Relaxed crystal structures

FeAl (Pm-3m), relaxed in PBE:
{"group": "Pm-3m", "cell": {"a": 2.875}, "sites": [["Fe", "1a", 0, 0, 0], ["Al", "1b", 0.5, 0.5, 0.5]]}
